Relaxed crystal structures

MnSn2F6 (P21/c), relaxed in r2SCAN+U:
{"group": "P2_1/c", "cell": {"a": 5.057, "b": 9.058, "c": 7.846, "beta": 111.03}, "sites": [["Mn", "2a", 0, 0, 0], ["Sn", "4e", 0.6108, 0.1426, 0.3374], ["F", "4e", 0.3254, 0.1618, 0.0712], ["F", "4e", 0.9074, 0.0938, 0.2191], ["F", "4e", 0.6928, 0.1344, 0.8099]]}

MnSn2F6 (C2/c), relaxed in r2SCAN+U:
{"group": "C2/c", "cell": {"a": 9.741, "b": 9.831, "c": 8.88, "beta": 104.92}, "sites": [["Mn", "4e", 0, 0.176, 0.25], ["Sn", "8f", 0.2244, 0.4585, 0.4173], ["F", "8f", 0.1444, 0.3313, 0.2309], ["F", "8f", 0.8575, 0.0285, 0.2869], ["F", "8f", 0.1167, 0.1804, 0.4899]]}

MnGe2F6 (C2/c), relaxed in r2SCAN+U:
{"group": "C2/c", "cell": {"a": 10.837, "b": 8.133, "c": 9.86, "beta": 120.87}, "sites": [["Mn", "4e", 0, 0.1736, 0.25], ["Ge", "8f", 0.2599, 0.5183, 0.3693], ["F", "8f", 0.1275, 0.3617, 0.2361], ["F", "8f", 0.8536, 0.0039, 0.2552], ["F", "8f", 0.1221, 0.1509, 0.499]]}

MnGe2F6 (Ibam), relaxed in r2SCAN+U:
{"group": "Ibam", "cell": {"a": 8.379, "b": 8.428, "c": 8.044}, "sites": [["Mn", "4a", 0, 0, 0.25], ["Ge", "8j", 0.1656, 0.3126, 0], ["F", "8j", 0.1103, 0.8485, 0], ["F", "16k", 0.1803, 0.1461, 0.1573]]}

MnSn2F6 (P21/c), relaxed in PBEsol:
{"group": "P2_1/c", "cell": {"a": 5.009, "b": 8.708, "c": 7.795, "beta": 107.55}, "sites": [["Mn", "2a", 0, 0, 0], ["Sn", "4e", 0.5626, 0.1433, 0.3303], ["F", "4e", 0.298, 0.1786, 0.0671], ["F", "4e", 0.8768, 0.0838, 0.2154], ["F", "4e", 0.6815, 0.1217, 0.81]]}

Mn2VF6 (P42/m), relaxed in r2SCAN+U:
{"group": "P4_2/m", "cell": {"a": 10.584, "c": 3.291}, "sites": [["V", "2c", 0, 0.5, 0], ["Mn", "4j", 0.2688, 0.511, 0.5], ["F", "4j", 0.1734, 0.596, 0], ["F", "4j", 0.0904, 0.415, 0.5], ["F", "4j", 0.3538, 0.4144, 0]]}
